Relaxed structures from a DFT study of these cases:
- Mo vacancy in Al8Mo3 (C2/m)
- Al vacancy in Al8Mo3 (C2/m)
- Mo on Al's site in Al8Mo3 (C2/m)
- interstitial Mo in Al8Mo3 (C2/m)
- interstitial Al in Al8Mo3 (C2/m)
- Al on Mo's site in Al8Mo3 (C2/m)

They can include metastable forms and reference structures, such as a clean host or a free molecule. Learned potentials proposed many of the starting structures, and made any amorphous part.

A periodic cell (Al161Mo60), relaxed in r2SCAN:
221
Lattice="-6.4852 9.0841 9.8463 6.4852 9.0841 -9.8463 -11.8624 9.0841 -9.8419" pbc="T T T"
Mo -6.895 18.168 -16.323
Al -5.04 16.358 -15.171
Al -7.62 16.35 -14.355
Al -7.62 19.986 -14.355
Al -3.038 14.556 -14.348
Mo -1.186 12.753 -13.152
Mo -5.757 14.527 -13.206
Mo -5.761 18.168 -13.193
Al -3.866 12.711 -12.591
Al -8.458 14.525 -12.586
Al -3.877 16.356 -12.571
Al -8.462 18.168 -12.586
Al -8.458 21.811 -12.586
Al -1.979 10.911 -11.584
Al -6.579 12.702 -11.631
Al -1.984 14.551 -11.587
Al -6.582 16.335 -11.635
Al -6.582 20.002 -11.635
Al -4.59 14.481 -10.773
Al -4.598 10.89 -10.74
Al -9.188 12.706 -10.735
Al -0.01 12.718 -10.71
Al -9.2 16.341 -10.744
Al -4.611 18.168 -10.72
Al -9.2 19.996 -10.744
Al -9.188 23.63 -10.735
Mo -7.273 14.509 -9.856
Mo -7.292 18.168 -9.894
Mo -7.273 21.827 -9.856
Mo -11.854 9.084 -9.831
Mo -2.686 9.084 -9.835
Mo -7.269 10.892 -9.85
Mo 1.902 10.908 -9.825
Mo -11.859 12.718 -9.834
Mo -2.687 12.719 -9.833
Mo -2.691 16.348 -9.838
Mo -11.86 16.35 -9.84
Mo -11.86 19.986 -9.84
Mo -11.859 23.618 -9.834
Al -5.325 16.216 -9.053
Al -5.325 20.12 -9.053
Al -5.353 9.084 -8.953
Al -9.944 10.89 -8.952
Al -5.343 12.678 -8.979
Al -9.959 14.522 -8.969
Al -0.768 14.532 -8.952
Al -9.955 18.168 -8.972
Al -9.959 21.815 -8.969
Al -9.944 25.447 -8.952
Al 3.824 9.084 -8.931
Al -0.768 10.897 -8.945
Al -7.97 9.084 -8.069
Al 1.199 9.084 -8.06
Al -12.565 10.9 -8.061
Al -3.383 10.895 -8.065
Al -7.995 12.689 -8.097
Al 1.197 12.722 -8.059
Al -12.57 14.534 -8.068
Al -7.995 16.325 -8.103
Al -12.574 18.168 -8.078
Al -7.995 20.011 -8.103
Al -12.57 21.802 -8.068
Al -7.995 23.648 -8.097
Al -12.565 25.437 -8.061
Al -3.366 14.539 -8.039
Al -3.319 18.168 -8.05
Al -6.001 18.168 -7.7
Al -6.081 14.46 -7.221
Al -6.081 21.876 -7.221
Al -6.095 7.27 -7.103
Al 3.079 7.265 -7.104
Al -10.678 9.084 -7.1
Al -1.505 9.084 -7.101
Al -6.095 10.898 -7.103
Al 3.079 10.903 -7.104
Al -10.694 12.698 -7.112
Al -1.506 12.712 -7.105
Al -10.687 16.348 -7.124
Al -1.504 16.333 -7.118
Al -10.687 19.988 -7.124
Al -10.694 23.638 -7.112
Mo -8.792 7.269 -6.484
Mo 0.38 7.266 -6.481
Mo -4.207 9.084 -6.479
Mo -8.792 10.899 -6.484
Mo 0.38 10.902 -6.481
Mo -13.382 12.719 -6.48
Mo -4.206 12.715 -6.483
Mo -8.817 14.501 -6.507
Mo 0.372 14.538 -6.48
Mo -13.379 16.354 -6.485
Mo -4.3 16.398 -6.462
Mo -8.79 18.168 -6.498
Mo -4.3 19.939 -6.462
Mo -13.379 19.983 -6.485
Mo -8.817 21.835 -6.507
Mo -13.382 23.618 -6.48
Al -6.418 18.168 -5.457
Al -2.219 18.168 -5.352
Al 2.24 5.448 -5.331
Al -6.936 5.452 -5.325
Al -2.348 7.271 -5.324
Al -6.935 9.084 -5.325
Al 2.237 9.084 -5.332
Al -11.525 10.894 -5.325
Al -2.348 10.897 -5.324
Al -6.936 12.716 -5.325
Al 2.24 12.72 -5.331
Al -11.523 14.527 -5.341
Al -2.328 14.527 -5.315
Al -6.999 15.878 -5.33
Al -11.524 18.168 -5.342
Al -6.999 20.458 -5.33
Al -11.523 21.81 -5.341
Al -0.335 5.457 -4.503
Al -4.929 7.267 -4.5
Al -9.512 9.084 -4.502
Al -0.342 9.084 -4.505
Al -4.929 10.902 -4.5
Al -9.523 12.696 -4.502
Al -0.335 12.711 -4.503
Al -14.099 14.54 -4.511
Al -4.87 14.477 -4.471
Al -9.533 16.35 -4.512
Al -0.323 16.331 -4.484
Al -14.096 18.168 -4.51
Al -9.533 19.987 -4.512
Al -14.099 21.796 -4.511
Al -4.476 18.168 -4.235
Mo 1.522 3.631 -3.353
Mo 1.516 7.264 -3.356
Mo 1.516 10.904 -3.356
Mo -12.242 12.726 -3.359
Mo 1.522 14.537 -3.353
Mo -12.232 16.355 -3.364
Mo -12.232 19.981 -3.364
Mo -3.065 5.447 -3.342
Mo -7.656 7.267 -3.342
Mo -3.069 9.084 -3.346
Mo -7.656 10.901 -3.342
Mo -3.065 12.721 -3.342
Mo -7.671 14.499 -3.306
Mo -3.016 16.329 -3.31
Mo -7.691 18.168 -3.314
Mo -3.016 20.007 -3.31
Al -1.157 3.653 -2.703
Al -5.769 5.468 -2.696
Al -1.18 7.268 -2.725
Al -5.769 9.084 -2.726
Al -10.362 10.896 -2.725
Al -1.18 10.9 -2.725
Al -5.769 12.7 -2.696
Al -10.351 14.541 -2.745
Al -1.157 14.515 -2.703
Al -5.76 16.347 -2.728
Al -14.936 16.357 -2.733
Al -10.353 18.168 -2.726
Al -1.133 18.168 -2.685
Al -14.936 19.979 -2.733
Al -5.76 19.989 -2.728
Al 0.724 1.819 -1.754
Al 0.708 5.45 -1.766
Al -3.881 7.271 -1.756
Al -8.476 9.084 -1.764
Al 0.699 9.084 -1.773
Al -3.881 10.897 -1.756
Al 0.708 12.718 -1.766
Al -13.064 14.55 -1.784
Al 0.724 16.35 -1.754
Al -13.053 18.168 -1.775
Al -3.879 3.647 -1.734
Al -8.469 12.701 -1.741
Al -3.879 14.521 -1.734
Al -8.464 16.341 -1.737
Al -3.794 18.168 -1.663
Al -1.891 1.833 -0.85
Al -1.913 5.458 -0.871
Al -6.502 7.276 -0.873
Al -1.917 9.084 -0.882
Al -6.502 10.892 -0.873
Al -1.913 12.711 -0.871
Al -11.075 12.771 -0.926
Al -6.495 14.534 -0.864
Al -1.891 16.336 -0.85
Al -11.084 16.362 -0.894
Al -15.666 18.168 -0.883
Al -6.486 18.168 -0.874
Mo -4.587 5.458 0.018
Mo -4.589 9.084 0.013
Mo -9.176 10.904 0.008
Mo -4.587 12.71 0.018
Mo -9.173 14.534 0.014
Mo -4.583 16.344 0.022
Mo -13.755 16.36 -0.003
Al -2.671 3.641 0.907
Al -2.672 7.27 0.897
Al -7.25 9.084 0.893
Al -2.672 10.898 0.897
Al -7.253 12.72 0.895
Al -2.671 14.528 0.907
Al -11.829 14.574 0.868
Al -7.253 16.355 0.901
Al -5.284 7.27 1.786
Al -5.284 10.898 1.786
Al -9.851 12.713 1.807
Al -5.288 14.53 1.787
Al -9.868 16.357 1.782
Al -3.406 5.455 2.741
Al -3.404 9.084 2.74
Al -7.989 10.919 2.729
Al -3.406 12.713 2.741
Al -7.991 14.541 2.741
Mo -6.124 9.084 3.37
Mo -6.113 12.714 3.366
Mo -10.691 14.537 3.363
Al -4.244 7.269 4.518
Al -4.244 10.899 4.518
Al -8.813 12.726 4.531
Al -6.809 10.922 5.362
Al -11.356 12.775 5.375
Mo -4.962 9.084 6.497

A periodic cell (Al161Mo60), relaxed in r2SCAN:
221
Lattice="-6.4852 9.0841 9.8463 6.4852 9.0841 -9.8463 -11.8624 9.0841 -9.8419" pbc="T T T"
Mo -6.891 18.168 -16.333
Al -5.032 16.35 -15.171
Al -3.029 14.532 -14.352
Al -7.611 16.358 -14.355
Al -7.611 19.979 -14.355
Mo -1.161 12.714 -13.204
Mo -5.754 14.534 -13.199
Mo -5.756 18.168 -13.203
Al -3.869 12.713 -12.579
Al -8.443 14.554 -12.568
Al -3.868 16.349 -12.58
Al -8.458 18.168 -12.579
Al -8.443 21.782 -12.568
Al -1.99 10.898 -11.623
Al -6.567 12.718 -11.611
Al -1.986 14.53 -11.625
Al -6.572 16.353 -11.618
Al -6.572 19.984 -11.618
Al -4.613 18.168 -10.753
Al -4.602 10.898 -10.734
Al -9.178 12.731 -10.71
Al -0.021 12.72 -10.732
Al -4.603 14.528 -10.744
Al -9.193 16.363 -10.728
Al -9.193 19.974 -10.728
Al -9.178 23.605 -10.71
Mo -2.688 12.71 -9.855
Mo -2.691 16.344 -9.859
Mo -11.845 9.084 -9.784
Mo -7.276 10.902 -9.839
Mo 1.902 10.904 -9.845
Mo -11.864 12.744 -9.823
Mo -7.278 14.534 -9.846
Mo -11.867 16.36 -9.83
Mo -7.283 18.168 -9.849
Mo -11.867 19.976 -9.83
Mo -7.278 21.802 -9.846
Mo -11.864 23.593 -9.823
Al -5.357 9.084 -8.955
Al 3.822 9.084 -8.964
Al -0.773 10.892 -8.965
Al -5.361 12.711 -8.966
Al -0.779 14.534 -8.974
Al -5.383 16.336 -8.987
Al -9.956 18.168 -8.95
Al -5.383 20 -8.987
Al -9.936 10.912 -8.935
Al -9.948 14.546 -8.944
Al -9.948 21.79 -8.944
Al -9.936 25.424 -8.935
Al -3.48 18.168 -8.174
Al -7.973 9.084 -8.064
Al 1.201 9.084 -8.073
Al -3.393 10.897 -8.081
Al -7.983 12.718 -8.072
Al 1.195 12.701 -8.097
Al -3.396 14.521 -8.104
Al -7.998 16.35 -8.083
Al -12.569 18.168 -8.057
Al -7.998 19.987 -8.083
Al -7.983 23.618 -8.072
Al -12.555 10.918 -8.044
Al -12.558 14.55 -8.049
Al -12.558 21.786 -8.049
Al -12.555 25.419 -8.044
Al -6.141 18.168 -7.153
Al -6.095 7.268 -7.112
Al 3.088 7.272 -7.113
Al -10.675 9.084 -7.093
Al -1.506 9.084 -7.112
Al -6.095 10.9 -7.112
Al 3.088 10.897 -7.113
Al -10.679 12.727 -7.093
Al -1.506 12.701 -7.142
Al -6.117 14.515 -7.134
Al -1.514 16.347 -7.109
Al -10.685 16.357 -7.1
Al -10.685 19.979 -7.1
Al -6.117 21.821 -7.134
Al -10.679 23.609 -7.093
Mo -8.79 7.264 -6.482
Mo 0.382 7.267 -6.495
Mo -4.205 9.084 -6.492
Mo -8.79 10.904 -6.482
Mo 0.382 10.901 -6.495
Mo -13.38 12.726 -6.474
Mo -4.209 12.721 -6.496
Mo -8.796 14.538 -6.484
Mo 0.396 14.5 -6.532
Mo -4.258 16.329 -6.527
Mo -13.39 16.356 -6.469
Mo -8.798 18.168 -6.488
Mo -13.39 19.981 -6.469
Mo -4.258 20.007 -6.527
Mo -8.796 21.799 -6.484
Mo -13.38 23.61 -6.474
Al -2.798 18.168 -5.603
Al -2.404 14.477 -5.366
Al -6.951 16.331 -5.353
Al -6.951 20.006 -5.353
Al -6.939 5.457 -5.335
Al 2.249 5.472 -5.336
Al -2.346 7.266 -5.338
Al -6.932 9.084 -5.333
Al 2.238 9.084 -5.335
Al -11.517 10.902 -5.325
Al -2.346 10.902 -5.338
Al -6.939 12.711 -5.335
Al 2.249 12.696 -5.336
Al -11.523 14.54 -5.322
Al -11.526 18.168 -5.323
Al -11.523 21.796 -5.322
Al -0.338 5.452 -4.513
Al -4.926 7.271 -4.514
Al -9.511 9.084 -4.506
Al -0.339 9.084 -4.513
Al -4.926 10.897 -4.514
Al -9.514 12.72 -4.506
Al -0.338 12.716 -4.513
Al -14.099 14.527 -4.492
Al -4.947 14.527 -4.522
Al -0.275 15.879 -4.507
Al -9.516 16.353 -4.509
Al -14.098 18.168 -4.49
Al -5.056 18.168 -4.486
Al -9.516 19.983 -4.509
Al -14.099 21.81 -4.492
Al -4.947 21.81 -4.522
Mo -3.068 5.453 -3.355
Mo -7.654 7.266 -3.357
Mo 1.518 7.269 -3.354
Mo -3.067 9.084 -3.359
Mo -7.654 10.902 -3.357
Mo 1.518 10.899 -3.354
Mo -12.24 12.719 -3.353
Mo -3.068 12.715 -3.355
Mo -7.647 14.538 -3.357
Mo -2.974 16.398 -3.375
Mo -7.636 18.168 -3.361
Mo -2.974 19.938 -3.375
Mo 1.543 3.667 -3.33
Mo 1.543 14.501 -3.33
Mo -12.243 16.354 -3.348
Mo -12.243 19.983 -3.348
Al -5.768 5.456 -2.732
Al -1.18 7.27 -2.735
Al -5.769 9.084 -2.736
Al -10.353 10.903 -2.734
Al -1.18 10.898 -2.735
Al -5.768 12.712 -2.732
Al -10.354 14.539 -2.732
Al -14.935 16.348 -2.709
Al -5.77 16.333 -2.72
Al -10.356 18.168 -2.731
Al -14.935 19.989 -2.709
Al -5.77 20.003 -2.72
Al -1.193 3.708 -2.617
Al -1.193 14.46 -2.617
Al -1.274 18.168 -2.137
Al -3.908 3.629 -1.798
Al -3.891 7.273 -1.773
Al -8.473 9.084 -1.778
Al 0.696 9.084 -1.769
Al -3.891 10.895 -1.773
Al -8.471 12.722 -1.778
Al -13.052 14.534 -1.765
Al -3.908 14.539 -1.798
Al -8.475 16.354 -1.777
Al -13.048 18.168 -1.755
Al -3.954 18.168 -1.787
Al 0.721 1.843 -1.735
Al 0.72 5.479 -1.74
Al 0.72 12.689 -1.74
Al 0.721 16.325 -1.735
Al -1.931 5.49 -0.859
Al -6.507 7.271 -0.892
Al -1.921 9.084 -0.885
Al -6.507 10.897 -0.892
Al -11.089 12.725 -0.898
Al -1.931 12.678 -0.859
Al -6.506 14.532 -0.886
Al -11.088 16.354 -0.888
Al -15.668 18.168 -0.86
Al -6.51 18.168 -0.884
Al -1.949 1.952 -0.784
Al -1.949 16.216 -0.784
Mo -4.587 5.45 -0.005
Mo -4.589 9.084 -0.003
Mo -9.177 10.908 -0.013
Mo -4.587 12.719 -0.005
Mo -9.173 14.542 -0.009
Mo -4.583 16.348 0.001
Mo -13.762 16.35 0.007
Mo -9.171 18.168 -0.004
Al -2.684 3.687 0.935
Al -2.676 7.279 0.903
Al -7.273 9.084 0.883
Al -2.676 10.89 0.903
Al -7.264 12.718 0.872
Al -11.846 14.542 0.88
Al -2.684 14.481 0.935
Al -7.258 16.36 0.882
Al -5.295 7.257 1.746
Al -5.295 10.911 1.746
Al -9.881 12.731 1.743
Al -5.29 14.551 1.75
Al -9.878 16.355 1.765
Al -3.406 9.084 2.735
Al -7.999 10.905 2.737
Al -7.991 14.552 2.704
Al -3.408 5.457 2.754
Al -3.408 12.711 2.754
Mo -6.069 9.084 3.323
Mo -6.089 12.753 3.315
Mo -10.694 14.531 3.351
Al -4.227 7.266 4.521
Al -4.227 10.902 4.521
Al -8.889 12.775 4.48
Al -6.76 11.374 5.339
Al -7.341 9.084 5.467
Mo -4.969 9.084 6.507

A periodic cell (Al160Mo61), relaxed in r2SCAN:
221
Lattice="-6.4852 9.0841 9.8463 6.4852 9.0841 -9.8463 -11.8624 9.0841 -9.8419" pbc="T T T"
Mo -5.375 18.175 -19.64
Mo -6.895 18.169 -16.328
Al -5.035 16.351 -15.172
Al -3.031 14.533 -14.353
Al -7.613 16.355 -14.353
Al -7.614 19.981 -14.351
Mo -1.165 12.711 -13.205
Mo -5.754 14.536 -13.199
Mo -5.761 18.168 -13.203
Al -3.869 12.716 -12.576
Al -8.442 14.549 -12.567
Al -3.871 16.35 -12.58
Al -8.459 18.168 -12.58
Al -8.443 21.786 -12.565
Al -1.989 10.898 -11.62
Al -6.553 12.727 -11.598
Al -1.988 14.53 -11.629
Al -6.57 16.354 -11.615
Al -6.57 19.982 -11.614
Al -4.602 10.897 -10.73
Al -9.173 12.741 -10.696
Al -0.023 12.721 -10.736
Al -4.602 14.536 -10.741
Al -9.19 16.364 -10.727
Al -4.611 18.168 -10.748
Al -9.188 19.969 -10.725
Al -9.179 23.607 -10.7
Mo 1.902 10.902 -9.852
Mo -2.686 12.714 -9.853
Mo -2.698 16.346 -9.872
Mo -7.264 10.913 -9.821
Mo -11.865 12.747 -9.817
Mo -7.275 14.541 -9.837
Mo -11.864 16.361 -9.829
Mo -7.281 18.168 -9.845
Mo -11.863 19.972 -9.827
Mo -7.277 21.798 -9.839
Mo -11.864 23.598 -9.826
Al -5.354 9.084 -8.952
Al -0.77 10.889 -8.969
Al -5.359 12.718 -8.963
Al -0.786 14.544 -8.978
Al -5.372 16.347 -8.979
Al -5.372 19.99 -8.979
Al 3.817 9.088 -8.949
Al -9.939 10.918 -8.926
Al -9.946 14.553 -8.937
Al -9.952 18.167 -8.947
Al -9.944 21.787 -8.94
Al -9.942 25.426 -8.932
Al -7.98 9.085 -8.063
Al 1.201 9.084 -8.074
Al -3.393 10.896 -8.084
Al -7.98 12.724 -8.064
Al 1.199 12.703 -8.104
Al -3.393 14.536 -8.1
Al -7.992 16.354 -8.077
Al -12.563 18.167 -8.056
Al -3.433 18.167 -8.129
Al -7.991 19.983 -8.078
Al -12.556 21.787 -8.05
Al -7.98 23.616 -8.067
Al -12.56 10.917 -8.044
Al -12.559 14.553 -8.047
Al -12.56 25.425 -8.049
Al -1.501 12.696 -7.16
Al -6.094 7.269 -7.115
Al 3.085 7.268 -7.109
Al -10.679 9.086 -7.097
Al -1.505 9.084 -7.111
Al -6.097 10.897 -7.117
Al 3.085 10.901 -7.109
Al -10.681 12.731 -7.09
Al -6.113 14.527 -7.131
Al -10.685 16.359 -7.093
Al -1.508 16.372 -7.073
Al -6.129 18.168 -7.144
Al -10.683 19.978 -7.096
Al -6.109 21.81 -7.13
Al -10.678 23.611 -7.092
Mo -8.792 7.264 -6.482
Mo 0.383 7.265 -6.495
Mo -4.202 9.084 -6.494
Mo -8.793 10.906 -6.48
Mo 0.382 10.903 -6.497
Mo -13.384 12.73 -6.473
Mo -4.216 12.718 -6.502
Mo -8.796 14.542 -6.481
Mo 0.403 14.493 -6.547
Mo -4.251 16.341 -6.511
Mo -13.383 16.36 -6.466
Mo -8.797 18.168 -6.484
Mo -13.379 19.981 -6.47
Mo -4.248 19.992 -6.511
Mo -8.794 21.797 -6.483
Mo -13.38 23.611 -6.477
Al -2.701 18.172 -5.454
Al -2.483 14.429 -5.398
Al -6.938 5.454 -5.338
Al 2.245 5.466 -5.333
Al -2.342 7.261 -5.341
Al -6.935 9.083 -5.336
Al 2.238 9.084 -5.334
Al -11.521 10.903 -5.324
Al -2.344 10.906 -5.34
Al -6.941 12.711 -5.338
Al 2.244 12.695 -5.334
Al -11.528 14.542 -5.318
Al -6.953 16.338 -5.348
Al -11.528 18.17 -5.318
Al -6.95 19.998 -5.348
Al -11.523 21.797 -5.321
Al -0.337 5.437 -4.511
Al -4.927 7.27 -4.519
Al -9.515 9.084 -4.509
Al -0.339 9.084 -4.515
Al -4.93 10.894 -4.519
Al -9.518 12.721 -4.505
Al -0.346 12.726 -4.508
Al -14.109 14.54 -4.494
Al -4.967 14.534 -4.509
Al -0.44 15.668 -4.47
Al -9.517 16.354 -4.504
Al -14.105 18.172 -4.48
Al -5.046 18.162 -4.499
Al -9.516 19.983 -4.505
Al -14.102 21.803 -4.496
Al -4.951 21.802 -4.517
Mo -3.072 5.454 -3.354
Mo -7.658 7.264 -3.365
Mo 1.518 7.269 -3.354
Mo -3.064 9.082 -3.369
Mo -7.66 10.903 -3.365
Mo 1.516 10.899 -3.353
Mo -12.243 12.718 -3.351
Mo -7.652 14.539 -3.358
Mo -2.993 16.355 -3.358
Mo -7.639 18.167 -3.356
Mo -2.99 19.956 -3.365
Mo 1.546 3.67 -3.322
Mo -3.078 12.705 -3.348
Mo 1.544 14.493 -3.322
Mo -12.24 16.352 -3.343
Mo -12.236 19.988 -3.343
Al -5.77 5.451 -2.739
Al -1.176 7.266 -2.744
Al -5.771 9.082 -2.742
Al -10.358 10.902 -2.733
Al -1.178 10.899 -2.742
Al -5.774 12.712 -2.737
Al -10.357 14.538 -2.729
Al -14.914 16.321 -2.683
Al -5.772 16.338 -2.714
Al -10.357 18.168 -2.724
Al -14.901 20.027 -2.675
Al -5.77 19.996 -2.718
Al -1.2 3.727 -2.577
Al -1.218 14.416 -2.514
Al -1.269 18.187 -2.31
Al -3.904 3.63 -1.794
Al -3.89 7.271 -1.789
Al -8.475 9.083 -1.787
Al 0.696 9.083 -1.77
Al -3.897 10.892 -1.791
Al -8.476 12.721 -1.782
Al -13.044 14.53 -1.754
Al -3.914 14.533 -1.79
Al 0.684 16.341 -1.755
Al -8.476 16.353 -1.773
Al -13.077 18.17 -1.764
Al -3.923 18.163 -1.778
Al 0.707 1.856 -1.717
Al 0.729 5.482 -1.735
Al 0.736 12.682 -1.727
Al -1.93 5.503 -0.853
Al -6.509 7.265 -0.914
Al -1.92 9.083 -0.896
Al -6.512 10.901 -0.912
Al -11.09 12.718 -0.894
Al -6.512 14.53 -0.887
Al -11.089 16.356 -0.883
Al -6.506 18.167 -0.886
Al -1.942 1.905 -0.792
Al -1.936 12.643 -0.837
Al -1.943 16.281 -0.795
Al -15.649 18.174 -0.817
Mo -4.58 5.438 -0.029
Mo -4.579 9.086 -0.042
Mo -9.185 10.906 -0.025
Mo -4.58 12.73 -0.026
Mo -9.173 14.537 -0.006
Mo -13.754 16.345 0.02
Mo -4.584 16.348 -0.002
Mo -9.169 18.167 -0.003
Al -7.283 9.082 0.837
Al -2.679 3.682 0.925
Al -2.667 7.282 0.896
Al -2.666 10.878 0.903
Al -7.271 12.71 0.87
Al -11.843 14.535 0.885
Al -2.677 14.493 0.919
Al -7.255 16.36 0.882
Al -5.28 7.224 1.674
Al -5.272 10.954 1.669
Al -9.876 12.716 1.751
Al -5.287 14.545 1.751
Al -9.876 16.353 1.765
Al -3.394 9.082 2.712
Al -7.986 14.548 2.699
Al -3.407 5.471 2.767
Al -7.997 10.882 2.761
Al -3.401 12.704 2.761
Mo -6.022 9.105 3.131
Mo -6.084 12.743 3.309
Mo -10.693 14.529 3.349
Al -4.304 7.321 4.525
Al -4.275 10.864 4.52
Al -8.913 12.79 4.469
Mo -6.915 8.984 5.293
Al -6.857 11.406 5.378
Mo -4.868 9.12 6.607

A periodic cell (Al160Mo61), relaxed in r2SCAN:
221
Lattice="-6.4852 9.0841 9.8463 6.4852 9.0841 -9.8463 -11.8624 9.0841 -9.8419" pbc="T T T"
Mo -5.376 18.168 -19.64
Mo -6.895 18.168 -16.328
Al -5.035 16.351 -15.171
Al -3.032 14.532 -14.352
Al -7.614 16.355 -14.352
Al -7.614 19.982 -14.352
Mo -1.166 12.712 -13.205
Mo -5.756 14.535 -13.198
Mo -5.761 18.168 -13.203
Al -3.87 12.715 -12.575
Al -8.442 14.55 -12.566
Al -3.872 16.35 -12.579
Al -8.459 18.168 -12.58
Al -8.442 21.786 -12.566
Al -1.99 10.899 -11.62
Al -6.556 12.725 -11.599
Al -1.989 14.531 -11.629
Al -6.57 16.354 -11.614
Al -6.57 19.982 -11.614
Al -4.603 10.897 -10.729
Al -9.176 12.735 -10.697
Al -0.025 12.722 -10.735
Al -4.603 14.535 -10.74
Al -9.189 16.365 -10.726
Al -4.612 18.168 -10.747
Al -9.189 19.971 -10.726
Al -9.176 23.601 -10.697
Mo 1.902 10.903 -9.85
Mo -2.687 12.715 -9.852
Mo -2.699 16.346 -9.872
Mo -7.266 10.91 -9.824
Mo -11.864 12.743 -9.822
Mo -7.276 14.54 -9.838
Mo -11.863 16.363 -9.828
Mo -7.281 18.168 -9.845
Mo -11.863 19.974 -9.828
Mo -7.276 21.796 -9.838
Mo -11.864 23.593 -9.822
Al -5.354 9.084 -8.952
Al -0.77 10.891 -8.966
Al -5.358 12.717 -8.962
Al -0.786 14.543 -8.977
Al -5.373 16.346 -8.979
Al -5.373 19.99 -8.979
Al 3.817 9.084 -8.949
Al -9.941 10.914 -8.929
Al -9.945 14.551 -8.939
Al -9.952 18.168 -8.947
Al -9.945 21.785 -8.939
Al -9.941 25.422 -8.929
Al -7.981 9.084 -8.063
Al 1.201 9.084 -8.074
Al -3.392 10.897 -8.082
Al -7.98 12.722 -8.065
Al 1.199 12.705 -8.099
Al -3.391 14.536 -8.097
Al -7.991 16.353 -8.077
Al -12.563 18.168 -8.056
Al -3.434 18.168 -8.129
Al -7.991 19.983 -8.077
Al -7.98 23.614 -8.065
Al -12.56 10.914 -8.046
Al -12.558 14.551 -8.048
Al -12.558 21.785 -8.048
Al -12.56 25.422 -8.046
Al -1.501 12.701 -7.153
Al -6.095 7.27 -7.116
Al 3.085 7.267 -7.109
Al -10.679 9.084 -7.097
Al -1.505 9.084 -7.111
Al -6.095 10.899 -7.116
Al 3.085 10.901 -7.109
Al -10.68 12.728 -7.091
Al -6.111 14.526 -7.13
Al -10.684 16.358 -7.095
Al -1.51 16.373 -7.077
Al -6.13 18.168 -7.144
Al -10.684 19.978 -7.095
Al -6.111 21.81 -7.13
Al -10.68 23.608 -7.091
Mo -8.792 7.263 -6.481
Mo 0.383 7.265 -6.496
Mo -4.202 9.084 -6.494
Mo -8.792 10.905 -6.481
Mo 0.383 10.903 -6.496
Mo -13.382 12.728 -6.475
Mo -4.212 12.72 -6.499
Mo -8.795 14.54 -6.482
Mo 0.402 14.501 -6.543
Mo -4.25 16.343 -6.511
Mo -13.381 16.358 -6.468
Mo -8.797 18.168 -6.484
Mo -13.381 19.979 -6.468
Mo -4.25 19.994 -6.511
Mo -8.795 21.796 -6.482
Mo -13.382 23.609 -6.475
Al -2.705 18.168 -5.454
Al -2.454 14.446 -5.386
Al -6.94 5.455 -5.338
Al 2.245 5.47 -5.334
Al -2.343 7.261 -5.34
Al -6.935 9.084 -5.336
Al 2.238 9.084 -5.334
Al -11.52 10.902 -5.325
Al -2.343 10.907 -5.34
Al -6.94 12.713 -5.338
Al 2.245 12.698 -5.334
Al -11.526 14.54 -5.32
Al -6.952 16.338 -5.348
Al -11.528 18.168 -5.318
Al -6.952 19.999 -5.348
Al -11.526 21.796 -5.32
Al -0.341 5.438 -4.51
Al -4.928 7.272 -4.519
Al -9.516 9.084 -4.509
Al -0.339 9.084 -4.515
Al -4.928 10.896 -4.519
Al -9.517 12.72 -4.506
Al -0.341 12.73 -4.51
Al -14.106 14.537 -4.495
Al -4.959 14.534 -4.514
Al -0.404 15.757 -4.468
Al -9.517 16.354 -4.505
Al -14.105 18.168 -4.481
Al -5.048 18.168 -4.498
Al -9.517 19.982 -4.505
Al -14.106 21.8 -4.495
Al -4.959 21.802 -4.514
Mo -3.075 5.459 -3.351
Mo -7.659 7.264 -3.365
Mo 1.517 7.269 -3.353
Mo -3.064 9.084 -3.369
Mo -7.659 10.904 -3.365
Mo 1.517 10.899 -3.353
Mo -12.241 12.717 -3.352
Mo -3.075 12.71 -3.351
Mo -7.651 14.54 -3.358
Mo -2.991 16.368 -3.362
Mo -7.639 18.168 -3.356
Mo -2.991 19.968 -3.362
Mo 1.546 3.673 -3.321
Mo 1.546 14.495 -3.321
Mo -12.239 16.351 -3.343
Mo -12.239 19.986 -3.343
Al -5.772 5.454 -2.738
Al -1.177 7.267 -2.743
Al -5.771 9.084 -2.742
Al -10.357 10.902 -2.733
Al -1.177 10.901 -2.743
Al -5.772 12.714 -2.738
Al -10.356 14.537 -2.729
Al -14.907 16.315 -2.679
Al -5.771 16.339 -2.716
Al -10.358 18.168 -2.723
Al -14.907 20.021 -2.679
Al -5.771 19.998 -2.716
Al -1.209 3.741 -2.546
Al -1.209 14.427 -2.546
Al -1.269 18.168 -2.31
Al -3.908 3.632 -1.792
Al -3.894 7.274 -1.79
Al -8.475 9.084 -1.787
Al 0.696 9.084 -1.77
Al -3.894 10.894 -1.79
Al -8.474 12.722 -1.782
Al -13.041 14.527 -1.753
Al -3.908 14.536 -1.792
Al -8.475 16.353 -1.773
Al -13.078 18.168 -1.763
Al -3.924 18.168 -1.778
Al 0.694 1.842 -1.736
Al 0.733 5.484 -1.73
Al 0.733 12.684 -1.73
Al 0.694 16.326 -1.736
Al -6.511 7.266 -0.913
Al -1.92 9.084 -0.896
Al -6.511 10.902 -0.913
Al -11.089 12.717 -0.894
Al -6.51 14.53 -0.888
Al -11.088 16.356 -0.883
Al -6.506 18.168 -0.886
Al -1.943 1.896 -0.794
Al -1.933 5.514 -0.845
Al -1.933 12.654 -0.845
Al -1.943 16.272 -0.794
Al -15.65 18.168 -0.817
Mo -4.58 5.438 -0.028
Mo -4.58 9.084 -0.041
Mo -9.185 10.906 -0.025
Mo -4.58 12.73 -0.028
Mo -9.172 14.537 -0.006
Mo -13.751 16.342 0.023
Mo -4.583 16.349 -0.004
Mo -9.169 18.168 -0.002
Al -7.284 9.084 0.837
Al -2.678 3.679 0.922
Al -2.666 7.286 0.899
Al -2.666 10.882 0.899
Al -7.271 12.709 0.869
Al -11.843 14.535 0.884
Al -2.678 14.489 0.922
Al -7.255 16.362 0.88
Al -5.276 7.218 1.67
Al -5.276 10.95 1.67
Al -9.876 12.716 1.75
Al -5.286 14.547 1.747
Al -9.877 16.355 1.764
Al -3.394 9.084 2.711
Al -7.986 14.552 2.693
Al -3.404 5.468 2.766
Al -7.995 10.879 2.769
Al -3.404 12.7 2.766
Mo -6.021 9.084 3.128
Mo -6.083 12.752 3.304
Mo -10.697 14.532 3.347
Al -4.292 7.316 4.523
Al -4.292 10.852 4.523
Al -8.939 12.807 4.46
Mo -6.918 9.084 5.291
Al -6.889 11.495 5.378
Mo -4.87 9.084 6.608
